Relaxed structures: La2Y2Sn2O

One point defect at a time was put into La2Y2Sn2O: Sn-on-Y antisite; O interstitial. The perfect cell has 35 atoms. Its lattice was held, and the atoms relaxed.

A neutral Sn-on-Y antisite in La2Y2Sn2O (I4/mmm), 35-atom cell, relaxed in r2SCAN:
{"group": "C2/m", "cell": {"a": 14.829, "b": 17.176, "c": 10.486, "beta": 135.0}, "sites": [["La", "4g", 0, 0.3275, 0], ["La", "8j", 0.1004, 0.1715, 0.4009], ["La", "8j", 0.2001, 0.3283, 0.7981], ["O", "2b", 0, 0.5, 0], ["O", "4i", 0.1059, 0, 0.4067], ["O", "4i", 0.217, 0.5, 0.8243], ["Sn", "2d", 0, 0.5, 0.5], ["Sn", "4g", 0, 0.1313, 0], ["Sn", "8j", 0.1022, 0.3628, 0.3938], ["Sn", "8j", 0.2001, 0.1318, 0.803], ["Y", "2c", 0, 0, 0.5], ["Y", "4i", 0.0918, 0, 0.8946], ["Y", "4i", 0.0926, 0.5, 0.881], ["Y", "4i", 0.2009, 0.5, 0.2893], ["Y", "4i", 0.2166, 0, 0.3198]]}

A neutral Sn-on-Y antisite in La2Y2Sn2O (I4/mmm), 35-atom cell, relaxed in PBEsol:
{"group": "C2/m", "cell": {"a": 14.667, "b": 16.893, "c": 10.371, "beta": 135.0}, "sites": [["La", "4g", 0, 0.3284, 0], ["La", "8j", 0.0992, 0.1706, 0.3996], ["La", "8j", 0.1997, 0.3293, 0.7983], ["O", "2b", 0, 0.5, 0], ["O", "4i", 0.1048, 0, 0.405], ["O", "4i", 0.2142, 0.5, 0.8206], ["Sn", "2d", 0, 0.5, 0.5], ["Sn", "4g", 0, 0.1323, 0], ["Sn", "8j", 0.1023, 0.3636, 0.3955], ["Sn", "8j", 0.2004, 0.1329, 0.8025], ["Y", "2c", 0, 0, 0.5], ["Y", "4i", 0.094, 0, 0.8944], ["Y", "4i", 0.0944, 0.5, 0.8869], ["Y", "4i", 0.2013, 0.5, 0.2929], ["Y", "4i", 0.211, 0, 0.3131]]}

A neutral O interstitial in La2Y2Sn2O (I4/mmm), 35-atom cell, relaxed in r2SCAN:
{"group": "I-4", "cell": {"a": 10.486, "c": 17.176}, "sites": [["La", "4e", 0, 0, 0.1738], ["La", "8g", 0.0875, 0.3238, 0.3219], ["La", "8g", 0.0988, 0.3004, 0.6723], ["O", "2a", 0, 0, 0], ["O", "2c", 0, 0.5, 0.25], ["O", "8g", 0.0976, 0.3015, 0.4977], ["Sn", "4e", 0, 0, 0.3682], ["Sn", "8g", 0.1022, 0.2985, 0.8668], ["Sn", "8g", 0.1082, 0.2883, 0.1253], ["Y", "4f", 0, 0.5, 0.5023], ["Y", "8g", 0.0961, 0.7985, 0.0026], ["Y", "8g", 0.1027, 0.8012, 0.502]]}

A neutral O interstitial in La2Y2Sn2O (I4/mmm), 35-atom cell, relaxed in PBEsol:
{"group": "I-4", "cell": {"a": 10.371, "c": 16.893}, "sites": [["La", "4e", 0, 0, 0.1729], ["La", "8g", 0.0882, 0.3228, 0.3227], ["La", "8g", 0.0981, 0.3008, 0.6715], ["O", "2a", 0, 0, 0], ["O", "2c", 0, 0.5, 0.25], ["O", "8g", 0.0979, 0.3013, 0.4974], ["Sn", "4e", 0, 0, 0.3672], ["Sn", "8g", 0.1025, 0.2983, 0.8662], ["Sn", "8g", 0.1085, 0.2883, 0.1264], ["Y", "4f", 0, 0.5, 0.5021], ["Y", "8g", 0.0962, 0.7983, 0.0029], ["Y", "8g", 0.1022, 0.8012, 0.5014]]}
